Relaxed structures: SrPtAl2Si

In SrPtAl2Si, every Al atom was replaced by Mg, Zn or Ga. Each began in the structure of SrPtAl2Si, and the atoms and the lattice relaxed within its symmetry.

SrPtAl2Si (I4mm), relaxed in optB88-vdW (VASP):
{"group": "I4mm", "cell": {"a": 4.249, "c": 11.016}, "sites": [["Al", "4b", 0, 0.5, 0.2547], ["Pt", "2a", 0, 0, 0.6331], ["Si", "2a", 0, 0, 0.4042], ["Sr", "2a", 0, 0, 0.9994]]}

SrPtMg2Si (I4mm), relaxed in optB88-vdW (VASP):
{"group": "I4mm", "cell": {"a": 4.439, "c": 11.244}, "sites": [["Mg", "4b", 0, 0.5, 0.2588], ["Pt", "2a", 0, 0, 0.6187], ["Si", "2a", 0, 0, 0.4042], ["Sr", "2a", 0, 0, 0.0056]]}

SrPtZn2Si (I4mm), relaxed in PBEsol (our DFT code):
{"group": "I4mm", "cell": {"a": 4.273, "c": 10.321}, "sites": [["Pt", "2a", 0, 0, 0.6201], ["Si", "2a", 0, 0, 0.3926], ["Sr", "2a", 0, 0, 0.0097], ["Zn", "4b", 0, 0.5, 0.2618]]}

SrPtZn2Si (I4mm), relaxed in optB88-vdW (VASP):
{"group": "I4mm", "cell": {"a": 4.333, "c": 10.498}, "sites": [["Pt", "2a", 0, 0, 0.6189], ["Si", "2a", 0, 0, 0.3928], ["Sr", "2a", 0, 0, 0.0103], ["Zn", "4b", 0, 0.5, 0.262]]}

SrPtGa2Si (I4mm), relaxed in optB88-vdW (VASP):
{"group": "I4mm", "cell": {"a": 4.367, "c": 10.641}, "sites": [["Ga", "4b", 0, 0.5, 0.2556], ["Pt", "2a", 0, 0, 0.6293], ["Si", "2a", 0, 0, 0.4047], ["Sr", "2a", 0, 0, 0.0009]]}

SrPtGa2Si (I4mm), held on the lattice of SrPtAl2Si, relaxed in r2SCAN (our DFT code):
{"group": "I4mm", "cell": {"a": 4.229, "c": 10.979}, "sites": [["Ga", "4b", 0, 0.5, 0.2562], ["Pt", "2a", 0, 0, 0.6268], ["Si", "2a", 0, 0, 0.4055], ["Sr", "2a", 0, 0, 0.0013]]}

SrPtGa2Si (I4mm), held on the lattice of SrPtAl2Si, relaxed in PBEsol (our DFT code):
{"group": "I4mm", "cell": {"a": 4.216, "c": 10.865}, "sites": [["Ga", "4b", 0, 0.5, 0.2565], ["Pt", "2a", 0, 0, 0.627], ["Si", "2a", 0, 0, 0.4061], ["Sr", "2a", 0, 0, 0.9998]]}

SrPtGa2Si (I4mm), held on the lattice of SrPtAl2Si, relaxed in optB88-vdW (VASP):
{"group": "I4mm", "cell": {"a": 4.249, "c": 11.016}, "sites": [["Ga", "4b", 0, 0.5, 0.2567], ["Pt", "2a", 0, 0, 0.6256], ["Si", "2a", 0, 0, 0.4052], ["Sr", "2a", 0, 0, 0.0017]]}
